Relaxed structures: I4/mmm TiAl3(001) on I4/mcm Cr5B3(101)

4 cells of TiAl3(001) on 2 of Cr5B3(101), with [110] along [010]; the film is strained by +4.0% and +0.1% in the plane and −0.9% along its normal. The learned potential PET-MAD placed the film on the substrate, for up to three pairs of terminations. DFT then relaxed up to 6 Å on each side of the interface, with the rest of the substrate held and the rest of the film rigid, and the same atoms of each slab alone.

The interface (36 Al, 30 B, 50 Cr and 12 Ti atoms), relaxed in r2SCAN+rVV10:
128
Lattice="5.4044 0 0 0 11.2228 0 0 0 38.4" pbc="T T F"
Cr 1 1.423 7.624
Cr 3.702 7.034 7.624
B 2.708 2.552 7.963
B 0.006 8.163 7.963
Cr 1.054 3.882 8.218
Cr 3.757 9.494 8.218
B 4.8 0.136 8.342
B 2.098 5.748 8.342
Cr 2.706 0.493 8.807
Cr 3.596 4.319 8.838
Cr 0.003 6.105 8.807
Cr 0.894 9.931 8.838
Cr 4.504 2.149 9.074
Cr 1.802 7.761 9.074
B 0.652 0.722 9.504
B 3.354 6.333 9.504
Cr 1.739 2.607 9.882
Cr 4.441 8.218 9.882
B 5.381 3.925 10.113
B 2.679 9.537 10.113
Cr 1.784 5.234 10.448
Cr 4.486 10.846 10.448
B 3.33 1.406 10.732
B 0.628 7.018 10.732
Cr 1.779 0.014 11.166
Cr 4.481 5.626 11.166
Cr 5.396 1.718 11.316
Cr 2.694 7.329 11.316
Cr 3.623 3.427 11.43
Cr 0.921 9.038 11.43
B 2.063 2.018 11.878
B 4.766 7.629 11.878
Cr 0.922 3.845 12.175
Cr 3.624 9.456 12.175
B 2.708 5.173 12.482
B 0.006 10.785 12.482
Cr 3.629 0.893 12.806
Cr 0.926 6.504 12.806
B 4.766 2.702 13.11
B 2.064 8.313 13.11
Cr 0.926 1.302 13.55
Cr 3.629 6.913 13.55
Cr 2.702 3.009 13.669
Cr 0 8.62 13.669
Cr 4.479 4.724 13.795
Cr 1.78 10.323 13.795
B 0.632 3.33 14.223
B 3.343 8.918 14.234
Cr 1.78 5.124 14.546
Cr 4.487 10.714 14.526
B 2.715 0.853 14.841
B 0.009 6.463 14.877
Cr 4.48 2.206 15.16
Cr 1.787 7.806 15.196
B 3.343 3.995 15.508
B 0.647 9.583 15.516
Cr 1.766 2.598 15.865
Cr 4.478 8.199 15.927
Cr 2.709 9.896 16.047
Cr 0.932 0.393 16.106
Cr 5.401 4.312 16.066
Cr 3.641 6.006 16.185
B 2.082 4.607 16.618
B 4.79 10.217 16.602
Cr 3.669 0.784 16.868
Cr 0.938 6.418 16.954
B 5.349 2.184 17.188
B 2.668 7.77 17.308
Cr 3.608 3.493 17.576
Cr 0.895 9.146 17.642
B 2.092 10.908 17.851
B 4.755 5.282 17.973
Cr 1.798 1.71 18.173
Cr 0.932 3.894 18.233
Cr 3.605 9.553 18.211
Cr 0.063 0.108 18.339
Cr 2.692 5.692 18.403
Cr 4.535 7.349 18.366
B 3.358 0.407 18.984
B 0.635 5.906 19.01
Al 4.717 2.143 19.585
Ti 1.969 7.643 19.831
Al 1.851 10.404 20.097
Ti 4.431 4.808 20.247
Ti 1.997 1.966 20.422
Ti 4.572 10.25 20.398
Al 1.764 4.745 20.557
Al 4.625 7.518 20.767
Al 0.519 0.505 22.447
Al 3.225 0.503 22.509
Al 0.464 3.269 22.465
Al 3.219 3.327 22.483
Al 3.192 6.121 22.528
Al 0.569 8.955 22.512
Al 3.213 8.972 22.508
Al 0.491 6.069 22.574
Al 1.859 1.906 24.563
Ti 4.562 1.917 24.583
Ti 1.857 4.727 24.59
Al 4.557 4.701 24.596
Al 1.875 7.528 24.59
Ti 4.576 7.517 24.592
Ti 1.872 10.314 24.58
Al 4.574 10.339 24.572
Al 0.513 0.507 26.697
Al 3.218 0.507 26.696
Al 0.516 3.313 26.696
Al 3.215 3.313 26.697
Al 0.513 6.119 26.697
Al 3.218 6.118 26.696
Al 0.516 8.924 26.696
Al 3.215 8.924 26.697
Ti 1.865 1.907 28.829
Al 4.565 1.91 28.76
Al 1.863 4.715 28.76
Ti 4.567 4.713 28.829
Ti 1.865 7.519 28.829
Al 4.565 7.521 28.76
Al 1.863 10.327 28.76
Ti 4.567 10.324 28.829
Al 0.514 0.507 30.831
Al 3.216 0.51 30.832
Al 0.513 3.316 30.832
Al 3.216 3.312 30.831
Al 0.514 6.118 30.831
Al 3.216 6.122 30.832
Al 0.513 8.927 30.832
Al 3.216 8.924 30.831

The strained slab of I4/mmm TiAl3(001) alone (36 Al and 12 Ti atoms), relaxed in r2SCAN+rVV10:
48
Lattice="5.4044 0 0 0 11.2228 0 0 0 24" pbc="T T F"
Ti 1.879 1.903 6.817
Al 4.582 1.916 6.753
Al 1.879 4.713 6.753
Ti 4.581 4.725 6.816
Ti 1.878 7.515 6.817
Al 4.581 7.527 6.752
Al 1.879 10.324 6.753
Ti 4.582 10.336 6.816
Al 0.528 0.509 8.891
Al 3.23 0.508 8.891
Al 0.528 3.314 8.892
Al 3.231 3.314 8.892
Al 0.528 6.12 8.891
Al 3.23 6.12 8.891
Al 0.528 8.926 8.892
Al 3.23 8.925 8.892
Al 1.879 1.91 10.977
Ti 4.581 1.912 11.039
Ti 1.879 4.716 11.039
Al 4.581 4.718 10.977
Al 1.879 7.522 10.977
Ti 4.581 7.524 11.039
Ti 1.879 10.327 11.039
Al 4.581 10.33 10.977
Al 0.527 0.509 13.13
Al 3.232 0.509 13.128
Al 0.53 3.315 13.128
Al 3.229 3.315 13.13
Al 0.527 6.121 13.13
Al 3.232 6.121 13.128
Al 0.53 8.926 13.128
Al 3.229 8.927 13.13
Al 4.579 1.912 15.193
Al 1.877 4.718 15.193
Al 4.579 7.523 15.193
Al 1.877 10.329 15.193
Ti 1.879 1.909 15.262
Ti 4.581 4.715 15.262
Ti 1.879 7.521 15.262
Ti 4.581 10.327 15.262
Al 0.528 0.509 17.263
Al 3.23 0.512 17.265
Al 0.527 3.318 17.265
Al 3.23 3.315 17.263
Al 0.528 6.12 17.263
Al 3.23 6.124 17.265
Al 0.527 8.93 17.265
Al 3.23 8.926 17.263

The interface (36 Al, 30 B, 50 Cr and 12 Ti atoms), relaxed in r2SCAN+rVV10:
128
Lattice="5.4044 0 0 0 11.2228 0 0 0 38.4" pbc="T T F"
Cr 1.744 2.648 7.686
Cr 4.446 8.259 7.686
B 0.645 4.439 7.776
B 3.348 10.05 7.776
Cr 4.582 2.998 8.388
Cr 2.654 4.586 8.383
Cr 1.88 8.609 8.388
Cr 5.356 10.197 8.383
Cr 3.656 0.844 8.567
Cr 0.954 6.455 8.567
B 4.728 5.104 8.659
B 2.026 10.715 8.659
Cr 0.922 1.318 9.196
Cr 3.624 6.929 9.196
B 2.731 2.587 9.566
B 0.028 8.198 9.566
Cr 0.922 3.935 9.874
Cr 3.624 9.547 9.874
B 4.79 0.117 10.143
B 2.088 5.728 10.143
Cr 3.66 4.347 10.553
Cr 0.958 9.958 10.553
Cr 2.707 0.416 10.666
Cr 0.004 6.028 10.666
Cr 4.491 2.138 10.841
Cr 1.789 7.749 10.841
B 0.648 0.727 11.25
B 3.35 6.338 11.25
Cr 1.778 2.539 11.566
Cr 4.481 8.15 11.566
B 0.001 3.88 11.886
B 2.703 9.491 11.886
Cr 1.782 5.211 12.202
Cr 4.484 10.822 12.202
B 3.34 1.401 12.503
B 0.638 7.012 12.503
Cr 1.776 0 12.944
Cr 4.478 5.612 12.944
Cr 0 1.708 13.062
Cr 2.702 7.319 13.062
Cr 3.629 3.415 13.181
Cr 0.926 9.027 13.181
B 2.064 2.015 13.621
B 4.766 7.626 13.621
Cr 0.932 3.83 13.927
Cr 3.634 9.439 13.944
B 2.709 5.17 14.258
B 0.007 10.771 14.27
Cr 3.629 0.877 14.553
Cr 0.923 6.497 14.565
B 4.77 2.704 14.852
B 2.067 8.312 14.879
Cr 0.915 1.305 15.292
Cr 3.63 6.924 15.302
Cr 2.703 3.001 15.431
Cr 4.492 4.71 15.548
Cr 0.003 8.619 15.466
Cr 1.766 10.297 15.606
B 0.642 3.328 15.996
B 3.342 8.932 16.027
Cr 1.788 5.082 16.304
Cr 4.499 10.692 16.332
B 2.645 0.854 16.519
B 0.021 6.456 16.593
Cr 4.489 2.22 16.885
Cr 1.781 7.824 16.941
B 3.381 3.993 17.296
B 0.654 9.59 17.419
Cr 1.8 2.595 17.65
Cr 3.603 6.043 17.725
Cr 4.511 8.198 17.699
Cr 0.847 0.393 17.859
Cr 0.021 4.316 17.878
Cr 2.724 9.872 17.92
Cr 3.603 0.821 18.354
B 2.163 4.571 18.442
Cr 1 6.336 18.515
B 4.778 10.214 18.53
B 0.028 2.158 18.857
B 2.71 7.71 18.857
Al 3.667 3.253 19.596
Ti 1.031 9.119 19.772
Al 1.806 0.962 20.123
Ti 4.159 6.223 20.115
Ti 1.015 3.769 20.24
Al 3.821 9.08 20.232
Ti 4.563 0.567 20.357
Al 1.451 6.43 20.841
Al 0.158 2.14 22.448
Al 2.849 2.154 22.377
Al 2.773 4.86 22.425
Al 5.396 7.846 22.421
Al 2.859 10.602 22.398
Al 0.009 4.929 22.499
Al 2.781 7.811 22.53
Al 0.183 10.545 22.459
Ti 1.48 0.743 24.52
Al 4.179 0.745 24.509
Al 1.428 3.545 24.528
Ti 4.123 3.55 24.511
Al 4.125 6.348 24.533
Ti 1.417 6.369 24.516
Al 1.435 9.18 24.541
Ti 4.141 9.155 24.509
Al 0.087 2.149 26.63
Al 2.792 2.149 26.629
Al 0.09 4.954 26.629
Al 2.789 4.954 26.63
Al 0.087 7.76 26.63
Al 2.792 7.76 26.629
Al 0.09 10.566 26.629
Al 2.789 10.566 26.63
Al 1.437 0.746 28.693
Al 4.139 3.551 28.693
Al 1.437 6.357 28.693
Al 4.139 9.163 28.693
Ti 4.141 0.743 28.762
Ti 1.439 3.549 28.762
Ti 4.141 6.355 28.762
Ti 1.439 9.16 28.762
Al 0.088 2.148 30.763
Al 2.79 2.152 30.765
Al 0.088 4.958 30.765
Al 2.79 4.954 30.763
Al 0.088 7.76 30.763
Al 2.79 7.763 30.765
Al 0.088 10.569 30.765
Al 2.79 10.566 30.763

The interface (36 Al, 30 B, 50 Cr and 12 Ti atoms), relaxed in r2SCAN+rVV10:
128
Lattice="5.4044 0 0 0 11.2228 0 0 0 38.4" pbc="T T F"
B 2.807 2.636 7.611
B 0.105 8.248 7.611
Cr 1.097 3.908 7.774
Cr 3.799 9.519 7.774
B 4.785 0.117 7.953
B 2.083 5.729 7.953
Cr 2.762 0.441 8.422
Cr 0.06 6.052 8.422
Cr 3.599 4.357 8.458
Cr 0.897 9.968 8.458
Cr 4.438 2.131 8.713
Cr 1.736 7.743 8.713
B 0.666 0.782 8.882
B 3.368 6.394 8.882
Cr 1.755 2.588 9.398
Cr 4.458 8.199 9.398
B 5.391 3.92 9.667
B 2.688 9.532 9.667
Cr 1.781 5.237 10.026
Cr 4.484 10.849 10.026
B 3.324 1.398 10.312
B 0.621 7.01 10.312
Cr 1.754 0.026 10.709
Cr 4.457 5.637 10.709
Cr 0.003 1.706 10.859
Cr 2.705 7.317 10.859
Cr 3.623 3.433 10.99
Cr 0.921 9.044 10.99
B 2.062 2.021 11.428
B 4.764 7.632 11.428
Cr 0.922 3.844 11.723
Cr 3.624 9.456 11.723
B 2.707 5.176 12.042
B 0.005 10.787 12.042
Cr 3.626 0.896 12.367
Cr 0.924 6.507 12.367
B 4.766 2.702 12.665
B 2.064 8.313 12.665
Cr 0.926 1.302 13.106
Cr 3.629 6.913 13.106
Cr 2.702 3.009 13.224
Cr 0 8.62 13.224
Cr 4.478 4.716 13.343
Cr 1.776 10.328 13.343
B 0.64 3.314 13.788
B 3.341 8.927 13.79
Cr 1.781 5.117 14.091
Cr 4.481 10.731 14.091
B 2.702 0.847 14.414
B 5.403 6.463 14.412
Cr 4.483 2.195 14.727
Cr 1.774 7.803 14.721
B 3.344 3.991 15.048
B 0.642 9.611 15.042
Cr 1.783 2.591 15.476
Cr 4.486 8.209 15.474
Cr 5.401 4.304 15.604
Cr 2.696 9.924 15.607
Cr 0.93 0.397 15.74
Cr 3.634 5.996 15.731
B 2.073 4.619 16.144
B 4.771 10.238 16.139
Cr 3.595 0.797 16.448
Cr 0.889 6.395 16.443
B 2.736 7.754 16.724
B 0 2.136 16.776
Cr 3.607 3.486 17.146
Cr 0.904 9.103 17.126
B 4.743 5.261 17.519
B 2.024 10.882 17.542
Cr 0.945 3.888 17.746
Cr 3.64 9.503 17.741
Cr 5.383 0.07 17.942
Cr 2.711 5.674 17.941
Cr 1.802 1.713 18.116
Cr 4.524 7.303 18.118
B 3.351 0.218 18.488
B 0.651 5.807 18.511
Cr 1.741 7.665 18.57
Cr 4.434 2.064 18.727
Al 2.875 3.761 19.842
Al 0.22 9.347 19.854
Al 0.285 3.783 20.212
Al 2.915 9.302 20.227
Al 0.408 0.854 20.351
Al 2.96 0.956 20.447
Al 3.082 6.525 20.368
Al 0.36 6.659 20.469
Ti 4.367 2.351 22.216
Ti 1.671 5.093 22.306
Ti 1.658 10.731 22.319
Al 1.653 2.351 22.375
Al 4.37 5.138 22.372
Al 1.675 7.955 22.395
Ti 4.364 7.961 22.353
Al 4.364 10.716 22.357
Al 0.315 0.927 24.432
Al 3.017 0.935 24.434
Al 0.31 3.725 24.431
Al 3.009 3.73 24.425
Al 0.299 6.527 24.443
Al 3.005 6.534 24.445
Al 0.304 9.348 24.44
Al 3.013 9.355 24.443
Ti 1.661 2.328 26.528
Ti 4.363 5.133 26.528
Ti 1.661 7.939 26.528
Ti 4.363 10.745 26.528
Al 4.36 2.329 26.591
Al 1.658 5.135 26.591
Al 4.36 7.941 26.591
Al 1.658 10.746 26.591
Al 0.305 0.925 28.719
Al 3.009 0.925 28.719
Al 0.307 3.73 28.719
Al 3.007 3.731 28.719
Al 0.305 6.537 28.719
Al 3.009 6.536 28.719
Al 0.307 9.342 28.719
Al 3.007 9.342 28.719
Ti 4.356 2.324 30.744
Ti 1.654 5.13 30.744
Ti 4.356 7.936 30.744
Ti 1.654 10.742 30.744
Al 1.654 2.325 30.853
Al 4.356 5.13 30.853
Al 1.654 7.936 30.853
Al 4.356 10.742 30.853

The strained slab of I4/mmm TiAl3(001) alone (36 Al and 12 Ti atoms), relaxed in r2SCAN+rVV10:
48
Lattice="5.4044 0 0 0 11.2228 0 0 0 24" pbc="T T F"
Al 0.298 0.914 6.739
Al 3 0.914 6.739
Al 0.298 3.719 6.739
Al 3 3.72 6.739
Al 0.298 6.526 6.739
Al 3 6.525 6.739
Al 0.298 9.331 6.739
Al 3 9.331 6.739
Ti 4.351 2.317 8.713
Ti 1.649 5.123 8.713
Ti 4.351 7.928 8.713
Ti 1.649 10.734 8.713
Al 1.649 2.317 8.821
Al 4.351 5.123 8.821
Al 1.649 7.928 8.821
Al 4.351 10.734 8.821
Al 0.297 0.914 10.853
Al 2.999 0.914 10.853
Al 0.297 3.72 10.853
Al 2.999 3.72 10.853
Al 0.297 6.525 10.853
Al 2.999 6.525 10.853
Al 0.297 9.331 10.853
Al 2.999 9.331 10.853
Ti 1.648 2.316 12.941
Ti 4.351 5.122 12.941
Ti 1.648 7.928 12.941
Ti 4.351 10.734 12.941
Al 4.348 2.318 13.004
Al 1.645 5.124 13.004
Al 4.348 7.929 13.004
Al 1.645 10.735 13.004
Al 0.292 0.914 15.132
Al 2.997 0.913 15.132
Al 0.295 3.719 15.132
Al 2.995 3.72 15.132
Al 0.292 6.526 15.132
Al 2.997 6.525 15.132
Al 0.295 9.33 15.132
Al 2.995 9.331 15.132
Ti 4.344 2.313 17.157
Ti 1.642 5.119 17.157
Ti 4.344 7.925 17.157
Ti 1.642 10.73 17.157
Al 1.642 2.313 17.266
Al 4.344 5.119 17.266
Al 1.642 7.925 17.266
Al 4.344 10.731 17.266
